Relaxed point defects in YHf3N4 (P63/mmc)

Each is one defect in a periodic cell, named by the atoms that it adds and removes. Nearby atoms may have rearranged, and its site needn't be the most stable one. Unless it was free, the lattice is the bulk crystal's, which may come from another functional.

One interstitial O atom (Hf42N56OY14), relaxed in PBEsol with the lattice free:
113
Lattice="6.4648 5.5987 0 1.6162 -8.3981 0 0 0 -21.3873" pbc="T T T"
Hf 3.241 -5.6 -21.38
Hf 1.622 -2.805 -21.384
Hf 4.856 -2.799 -21.384
Hf 0.004 -0.006 -21.38
Hf 3.234 -0.001 -21.384
Hf 6.467 0 -21.38
Hf 4.854 2.797 -21.383
N 1.621 -6.534 -20.1
N 3.239 -3.734 -20.095
N 6.468 -3.735 -20.095
N 1.621 -0.936 -20.095
N 4.853 -0.934 -20.095
N 3.238 1.863 -20.095
N 6.471 1.866 -20.095
Hf 1.62 -4.668 -18.78
Hf 4.853 -4.667 -18.784
Hf 3.237 -1.868 -18.784
Hf 6.471 -1.869 -18.78
Hf 1.622 0.932 -18.78
Hf 4.853 0.93 -18.785
Hf 6.471 3.731 -18.785
N 3.238 -5.6 -17.59
N 1.621 -2.801 -17.591
N 4.853 -2.802 -17.591
N 0.006 -0.003 -17.59
N 3.238 -0.002 -17.591
N 6.469 -0.002 -17.59
N 4.854 2.797 -17.592
Y 1.621 -6.534 -16.055
Y 3.238 -3.735 -16.054
Y 6.469 -3.735 -16.055
Y 1.621 -0.935 -16.054
Y 4.854 -0.935 -16.054
Y 3.238 1.864 -16.055
Y 6.47 1.865 -16.055
N 3.236 -5.603 -14.511
N 1.623 -2.803 -14.517
N 4.854 -2.799 -14.517
N 0.004 0 -14.511
N 3.235 -0.003 -14.517
N 6.472 -0.002 -14.511
N 4.854 2.797 -14.518
Hf 1.62 -4.666 -13.317
Hf 4.854 -4.664 -13.318
Hf 3.237 -1.868 -13.311
Hf 6.469 -1.871 -13.317
Hf 1.624 0.931 -13.317
Hf 4.85 0.93 -13.318
Hf 6.473 3.728 -13.318
N 1.621 -6.534 -12.003
N 3.236 -3.742 -12.015
N 6.47 -3.726 -12.009
N 1.615 -0.93 -12.015
N 4.861 -0.932 -12.015
N 3.23 1.86 -12.009
N 6.477 1.86 -12.009
Hf 4.854 2.797 -10.754
Hf 3.239 -5.599 -10.71
Hf 1.629 -2.795 -10.737
Hf 4.844 -2.798 -10.737
Hf 0.006 -0.004 -10.71
Hf 3.24 -0.012 -10.737
Hf 6.468 -0.002 -10.71
N 4.87 -4.665 -9.453
N 4.843 0.944 -9.453
N 6.464 3.714 -9.453
N 1.618 -4.708 -9.416
N 3.237 -1.868 -9.446
N 6.507 -1.85 -9.416
N 1.587 0.954 -9.416
Hf 3.235 -3.724 -8.134
Hf 6.46 -3.741 -8.131
Hf 1.631 -0.939 -8.134
Hf 4.846 -0.942 -8.134
Hf 3.248 1.859 -8.131
Hf 6.469 1.875 -8.131
Hf 1.621 -6.534 -7.961
N 3.414 -5.497 -7.012
N 6.292 0.1 -7.012
N 6.471 5.392 -7.012
N 1.624 -2.801 -6.918
N 4.852 -2.8 -6.918
N 3.237 -0.004 -6.918
N 4.854 2.797 -6.921
O 1.621 -6.534 -5.901
Y 4.849 -4.676 -5.356
Y 3.237 -1.868 -5.353
Y 4.863 0.931 -5.356
Y 6.465 3.739 -5.356
Y 1.623 -4.585 -5.327
Y 6.397 -1.908 -5.327
Y 1.692 0.888 -5.327
N 3.249 -5.595 -3.776
N 1.621 -2.78 -3.775
N 4.835 -2.812 -3.775
N 0.004 -0.015 -3.776
N 3.256 -0.012 -3.775
N 6.459 0.005 -3.776
N 4.854 2.797 -3.806
Hf 1.621 -6.534 -2.581
Hf 3.238 -3.73 -2.582
Hf 6.465 -3.747 -2.593
Hf 1.625 -0.938 -2.582
Hf 4.849 -0.937 -2.582
Hf 3.251 1.866 -2.593
Hf 6.462 1.875 -2.593
N 1.614 -4.67 -1.28
N 4.848 -4.668 -1.278
N 3.237 -1.868 -1.273
N 6.475 -1.873 -1.28
N 1.623 0.938 -1.28
N 4.857 0.926 -1.278
N 6.472 3.736 -1.278
